Relaxed structures: AlAs0.125Sb0.875/InAs0.9375Sb0.0625 on InAs(001)

Each layer is strained to the substrate's lattice, and an alloy is one quasirandom cell.

A superlattice of the two layers (Al24As27In24Sb21), relaxed in r2SCAN:
96
Lattice="8.6069 0 0 0 8.6069 0 0 0 36.776" pbc="T T T"
Al 4.292 4.304 0.724
Al 4.206 0.003 0.817
Al 0.014 4.29 0.791
Al 0.106 0.018 0.878
As 2.183 0.025 2.298
Sb 6.433 0.02 2.294
Sb 2.181 4.29 2.314
Sb 6.428 4.28 2.295
Al 2.168 6.569 3.713
Al 2.254 2.052 3.8
Al 6.446 6.457 3.801
Al 6.341 2.144 3.887
Sb 0.015 2.135 5.294
As 4.278 2.131 5.307
Sb 0.025 6.472 5.299
Sb 4.283 6.469 5.321
Al 4.302 0.105 6.779
Al 4.286 4.192 6.757
Al 0.015 4.298 6.839
Al -0.001 0.005 6.864
Sb 2.172 0.016 8.376
Sb 6.433 0.017 8.376
Sb 2.172 4.285 8.375
Sb 6.435 4.287 8.374
Al 2.153 2.151 9.943
Al 2.168 6.454 9.918
Al 6.439 6.471 9.94
Al 6.457 2.137 9.964
Sb 0.017 2.131 11.509
Sb 4.289 2.131 11.508
Sb 0.017 6.476 11.506
Sb 4.288 6.478 11.507
Al 0.005 4.29 13.041
Al 4.3 4.305 13.019
Al 0.109 0.017 13.125
Al 4.203 0.002 13.107
As 2.171 0.028 14.572
Sb 6.445 0.02 14.571
Sb 2.167 4.289 14.586
Sb 6.441 4.277 14.585
Al 2.153 6.572 15.988
Al 2.251 2.05 16.085
Al 6.461 6.46 16.088
Al 6.339 2.139 16.181
Sb 0.017 2.126 17.565
As 4.272 2.122 17.56
Sb 0.031 6.48 17.581
Sb 4.278 6.475 17.562
In 4.273 4.217 19.207
In 4.301 0.077 19.254
In 0.03 4.292 19.307
In 8.605 0.01 19.358
As 2.18 0.015 20.835
As 6.423 0.015 20.83
As 2.181 4.286 20.826
As 6.427 4.287 20.769
In 6.426 6.439 22.329
In 2.178 6.453 22.349
In 2.168 2.152 22.373
In 6.438 2.167 22.352
As 4.308 2.156 23.915
As 8.601 2.156 23.854
As 4.307 6.45 23.91
As 8.601 6.451 23.854
In 8.604 0.013 25.385
In 4.303 4.304 25.449
In 8.606 4.289 25.39
In 4.305 8.605 25.442
As 6.478 0.02 26.949
As 6.478 4.283 26.95
As 2.128 0.019 26.951
As 2.128 4.284 26.951
In 2.062 6.453 28.447
In 6.545 6.455 28.439
In 2.147 2.154 28.53
In 6.46 2.152 28.524
As 4.308 2.158 30.075
As 8.602 2.158 30.07
Sb 4.308 6.45 30.073
As 8.602 6.45 30.071
In 8.605 0.004 31.599
In 8.591 4.3 31.621
In 4.306 0.087 31.697
In 4.32 4.218 31.719
As 2.123 0.015 33.171
As 6.484 0.015 33.183
As 2.124 4.29 33.178
As 6.484 4.289 33.241
In 2.124 2.151 34.71
In 2.137 6.458 34.691
In 6.47 6.486 34.741
In 6.485 2.122 34.761
As 4.279 2.13 36.248
As 4.278 6.48 36.25
As 0.027 2.131 36.309
As 0.026 6.478 36.31
